Relaxed point defects in MoAl6 (Cmcm)

Each is one defect in a periodic cell, named by the atoms that it adds and removes. Nearby atoms may have rearranged, and its site needn't be the most stable one. Unless it was free, the lattice is the bulk crystal's, which may come from another functional.

One interstitial H atom (Al12HMo2), relaxed in r2SCAN with the lattice free:
15
Lattice="3.6973 -3.4312 0.1039 0.0038 6.8683 0.2292 -6.8805 7.1663 9.0282" pbc="T T T"
Al 2.606 4.078 0.357
Al -0.174 2.937 1.317
Mo 0.349 0.494 2.253
Al -1.177 5.319 2.348
Al 1.497 4.92 2.806
Al 0.219 2.508 3.96
Al -2.122 3.626 4.499
Al -1.061 6.933 4.743
Al -3.405 8.049 5.376
Al -4.73 5.71 6.498
Al -2.107 5.287 6.725
Mo -3.617 10.056 7.099
Al -2.861 7.595 7.997
H -4.105 9.073 8.472
Al -5.69 6.681 8.968
